Relaxed structures: Ag2In2STe3

In Ag2In2STe3, one S atom in 4 was replaced by O, P or As. All runs used one cell of 32 atoms, in which the atoms and the lattice relaxed.

Ag2In2STe3 (C2), relaxed in r2SCAN+rVV10:
{"group": "C2", "cell": {"a": 13.742, "b": 6.37, "c": 6.276, "beta": 116.17}, "sites": [["Ag", "4c", 0.1113, 0.9957, 0.8239], ["In", "4c", 0.1216, 0.4654, 0.3814], ["S", "2b", 0, 0.2496, 0.5], ["Te", "2a", 0, 0.7314, 0], ["Te", "4c", 0.2478, 0.2181, 0.2352]]}

O substituting for S in Ag2In2STe3 (C2), 1 in 4, relaxed in r2SCAN:
32
Lattice="-2.7444 6.4005 5.6396 -2.7444 -6.4005 5.6396 13.5962 0 -0.0639" pbc="T T T"
Ag 11.491 -0.013 0.873
Te 2.788 1.373 1.287
In 7.182 -0.3 2.212
O 5.426 -1.317 2.788
S -1.372 1.54 2.82
In 3.67 -0.3 3.364
In 10.198 2.911 3.362
In 10.265 -3.428 3.466
Te 1.445 -1.786 4.206
Ag 5.973 -3.055 4.31
Te 8.064 1.373 4.289
Te 1.374 4.552 4.38
Ag -0.64 -0.013 4.703
Ag 5.997 3.183 4.69
Te 10.749 4.647 5.522
Te 4.131 -4.962 5.633
Te 3.977 1.439 5.583
Te -2.642 -1.753 5.693
Ag 2.111 -3.217 6.525
Ag 8.872 -0.094 6.562
Te 6.733 -1.848 6.835
Ag 2.134 3.346 6.906
Te 0.075 1.471 6.99
Te 6.663 4.615 7.009
In 4.649 -0.228 7.724
In -2.158 2.972 7.749
In -2.091 -3.489 7.853
S 2.681 -1.635 8.427
S -4.117 1.559 8.459
In 0.714 -0.228 9.131
Te 5.288 1.471 9.865
Ag -3.509 -0.094 10.293

O substituting for S in Ag2In2STe3 (C2), 1 in 4, relaxed in PBEsol:
32
Lattice="-2.7152 6.2949 5.5723 -2.7152 -6.2949 5.5723 13.5266 0 -0.0265" pbc="T T T"
Ag 11.446 0.008 0.881
Te 2.797 1.356 1.262
In 7.163 -0.308 2.197
O 5.406 -1.34 2.773
S -1.358 1.475 2.786
In 3.649 -0.308 3.348
In 10.154 2.866 3.349
In 10.231 -3.381 3.453
Te 1.41 -1.749 4.2
Ag 5.935 -3.017 4.293
Te 8.014 1.356 4.284
Te 1.362 4.476 4.379
Ag -0.635 0.008 4.664
Ag 5.976 3.133 4.666
Te 3.965 1.46 5.548
Te 10.709 4.61 5.495
Te 4.131 -4.835 5.57
Te -2.613 -1.685 5.623
Ag 2.121 -3.161 6.452
Ag 8.84 -0.088 6.492
Te 6.734 -1.819 6.739
Ag 2.162 3.278 6.825
Te 0.111 1.458 6.892
Te 6.687 4.546 6.918
In 4.651 -0.232 7.66
In -2.135 2.914 7.665
In -2.058 -3.429 7.769
S 2.691 -1.656 8.345
S -4.073 1.47 8.358
In 0.731 -0.232 9.03
Te 5.27 1.458 9.798
Ag -3.459 -0.088 10.198

O substituting for S in Ag2In2STe3 (C2), 1 in 4, relaxed in r2SCAN+rVV10:
32
Lattice="-2.7272 6.3724 5.5921 -2.7272 -6.3724 5.5921 13.4915 0 -0.0728" pbc="T T T"
Ag 11.387 -0.024 0.894
Te 2.755 1.348 1.241
In 7.138 -0.285 2.185
O 5.382 -1.29 2.76
S -1.364 1.549 2.796
In 3.626 -0.285 3.334
In 10.101 2.903 3.326
In 10.176 -3.4 3.447
Ag 5.921 -3.054 4.2
Te 1.442 -1.797 4.184
Te 8.009 1.348 4.278
Te 1.376 4.508 4.373
Ag -0.623 -0.024 4.625
Ag 5.951 3.153 4.601
Te 3.929 1.461 5.53
Te 10.654 4.656 5.456
Te 4.108 -4.911 5.581
Te -2.617 -1.716 5.656
Ag 2.086 -3.22 6.51
Ag 8.79 -0.122 6.56
Te 6.661 -1.864 6.738
Te 0.069 1.454 6.91
Ag 2.116 3.318 6.911
Te 6.595 4.575 6.927
In 4.622 -0.217 7.642
In -2.138 2.972 7.664
In -2.064 -3.469 7.785
S 2.655 -1.607 8.352
S -4.091 1.576 8.388
In 0.688 -0.217 9.062
Te 5.241 1.454 9.794
Ag -3.48 -0.122 10.144

P substituting for S in Ag2In2STe3 (C2), 1 in 4, relaxed in r2SCAN:
32
Lattice="-2.774 6.3487 5.6506 -2.774 -6.3487 5.6506 13.9559 0 0.0391" pbc="T T T"
Ag 11.965 -0.014 0.992
Te 2.817 1.424 1.395
In 7.522 -0.328 2.229
P 5.591 -1.805 2.845
S -1.387 1.588 2.825
In 10.558 -3.393 3.488
In 3.66 -0.328 3.46
In 10.557 2.968 3.532
Te 1.366 -1.731 4.325
Te 8.365 1.424 4.294
Te 1.396 4.603 4.311
Ag 6.293 -3.177 4.724
Ag -0.783 -0.014 4.697
Ag 6.224 3.146 4.767
Te 4.153 1.459 5.64
Te 4.255 -4.89 5.7
Te 11.138 -1.714 5.678
Te -2.73 4.635 5.663
Ag 2.184 -3.203 6.574
Ag 9.113 0.032 6.6
Ag 2.115 3.172 6.617
Te 7.012 -1.746 7.029
Te 0.01 1.383 7.01
Te 7.042 4.618 7.016
In -2.149 -3.381 7.809
In 4.796 -0.208 7.811
In -2.15 2.955 7.852
S 2.817 -1.621 8.495
S -4.161 1.557 8.476
In 0.838 -0.208 9.18
Te 5.624 1.383 9.981
Ag -3.479 0.032 10.391

P substituting for S in Ag2In2STe3 (C2), 1 in 4, relaxed in PBEsol:
32
Lattice="-2.7384 6.2487 5.5822 -2.7384 -6.2487 5.5822 13.8699 0 0.0843" pbc="T T T"
Ag 11.894 -0.006 1.015
Te 2.828 1.406 1.364
In 7.475 -0.333 2.236
P 5.566 -1.834 2.833
S -1.369 1.52 2.791
In 3.657 -0.333 3.431
In 10.5 -3.344 3.48
In 10.504 2.92 3.535
Te 1.359 -1.695 4.313
Te 8.304 1.406 4.302
Te 1.377 4.536 4.293
Ag 6.271 -3.135 4.724
Ag -0.763 -0.006 4.651
Ag 6.202 3.11 4.739
Te 11.084 -1.65 5.648
Te 4.15 1.47 5.585
Te -2.691 4.599 5.601
Te 4.243 -4.779 5.664
Ag 2.191 -3.139 6.509
Ag 2.122 3.114 6.525
Ag 9.084 0.041 6.554
Te 0.053 1.36 6.908
Te 7.034 4.554 6.935
Te 7.016 -1.712 6.956
In -2.11 -3.329 7.713
In 4.792 -0.206 7.741
In -2.107 2.905 7.769
S 2.827 -1.64 8.415
S -4.108 1.489 8.373
In 0.863 -0.206 9.09
Te 5.602 1.36 9.923
Ag -3.429 0.041 10.277

P substituting for S in Ag2In2STe3 (C2), 1 in 4, relaxed in r2SCAN+rVV10:
32
Lattice="-2.7539 6.3093 5.6099 -2.7539 -6.3093 5.6099 13.8774 0 0.0498" pbc="T T T"
Ag 11.907 -0.019 1.024
Te 2.805 1.409 1.38
In 7.482 -0.33 2.218
P 5.562 -1.804 2.83
S -1.377 1.593 2.805
In 3.641 -0.33 3.442
In 10.491 -3.37 3.471
In 10.491 2.958 3.522
Te 1.36 -1.724 4.313
Te 8.318 1.409 4.28
Te 1.39 4.572 4.294
Ag -0.783 -0.019 4.635
Ag 6.276 -3.171 4.692
Ag 6.191 3.124 4.721
Te 11.074 -1.689 5.643
Te 4.131 1.464 5.599
Te -2.704 4.62 5.626
Te 4.238 -4.846 5.67
Ag 2.178 -3.185 6.549
Ag 9.066 0.035 6.578
Ag 2.094 3.138 6.578
Te 0.01 1.357 6.947
Te 6.98 -1.737 6.975
Te 7.01 4.585 6.957
In -2.122 -3.351 7.748
In 4.778 -0.201 7.755
In -2.122 2.939 7.799
S 2.808 -1.607 8.44
S -4.131 1.554 8.415
In 0.838 -0.201 9.125
Te 5.606 1.357 9.933
Ag -3.45 0.035 10.301

As substituting for S in Ag2In2STe3 (C2), 1 in 4, relaxed in r2SCAN:
32
Lattice="-2.7923 6.3614 5.657 -2.7923 -6.3614 5.657 14.019 0 0.0253" pbc="T T T"
Ag 12.052 -0.016 0.989
Te 2.812 1.449 1.406
In 7.594 -0.322 2.222
As 5.613 -1.884 2.841
S -1.396 1.608 2.829
In 10.606 -3.391 3.471
In 3.632 -0.322 3.461
In 10.614 2.99 3.526
Te 1.341 -1.722 4.337
Te 8.415 1.449 4.277
Te 1.386 4.64 4.301
Ag -0.825 -0.016 4.693
Ag 6.348 -3.279 4.843
Ag 6.265 3.163 4.759
Te 4.198 1.457 5.631
Te 4.236 -4.904 5.708
Te 11.158 -1.712 5.667
Te -2.724 4.649 5.672
Ag 2.087 3.082 6.496
Ag 2.169 -3.199 6.581
Ag 9.149 0.06 6.588
Te 7.049 -1.721 7.038
Te -0.031 1.37 7.021
Te 7.093 4.639 7.002
In -2.179 -3.372 7.814
In 4.808 -0.211 7.813
In -2.172 2.97 7.868
S 2.821 -1.614 8.498
S -4.188 1.577 8.486
In 0.834 -0.211 9.183
Te 5.673 1.37 9.976
Ag -3.507 0.06 10.409

As substituting for S in Ag2In2STe3 (C2), 1 in 4, relaxed in PBEsol:
32
Lattice="-2.7536 6.2628 5.5945 -2.7536 -6.2628 5.5945 13.9162 0 0.0701" pbc="T T T"
Ag 11.966 -0.009 1.015
Te 2.82 1.428 1.375
In 7.533 -0.325 2.228
As 5.581 -1.915 2.832
S -1.377 1.541 2.797
In 3.629 -0.325 3.437
In 10.531 -3.342 3.464
In 10.546 2.945 3.536
Te 1.334 -1.686 4.332
Te 8.343 1.428 4.29
Te 1.361 4.574 4.283
Ag -0.804 -0.009 4.649
Ag 6.233 3.126 4.736
Ag 6.324 -3.232 4.845
Te 11.09 -1.649 5.639
Te 4.188 1.47 5.583
Te -2.681 4.614 5.62
Te 4.221 -4.793 5.676
Ag 2.085 3.031 6.414
Ag 2.176 -3.137 6.523
Ag 9.112 0.07 6.549
Te 0.01 1.341 6.925
Te 7.075 4.576 6.927
Te 7.048 -1.689 6.976
In -2.137 -3.318 7.723
In 4.798 -0.211 7.749
In -2.122 2.921 7.795
S 2.828 -1.636 8.427
S -4.13 1.51 8.392
In 0.857 -0.211 9.104
Te 5.645 1.341 9.929
Ag -3.457 0.07 10.304

As substituting for S in Ag2In2STe3 (C2), 1 in 4, relaxed in r2SCAN+rVV10:
32
Lattice="-2.7715 6.3187 5.6164 -2.7715 -6.3187 5.6164 13.9397 0 0.0374" pbc="T T T"
Ag 11.997 -0.022 1.025
Te 2.802 1.432 1.393
In 7.55 -0.328 2.21
As 5.584 -1.891 2.827
S -1.386 1.613 2.808
In 3.619 -0.328 3.444
In 10.537 -3.366 3.452
In 10.547 2.98 3.517
Te 1.335 -1.712 4.327
Te 8.366 1.432 4.26
Te 1.377 4.611 4.284
Ag -0.829 -0.022 4.629
Ag 6.233 3.141 4.714
Ag 6.336 -3.271 4.815
Te 11.092 -1.688 5.633
Te 4.177 1.462 5.59
Te -2.696 4.631 5.637
Te 4.219 -4.856 5.68
Ag 2.061 3.048 6.455
Ag 2.164 -3.178 6.556
Ag 9.105 0.068 6.564
Te 7.061 4.607 6.943
Te 7.019 -1.708 6.986
Te -0.033 1.339 6.958
In -2.15 -3.339 7.754
In 4.789 -0.204 7.757
In -2.141 2.952 7.818
S 2.813 -1.601 8.443
S -4.157 1.572 8.425
In 0.836 -0.204 9.13
Te 5.658 1.339 9.929
Ag -3.48 0.068 10.322
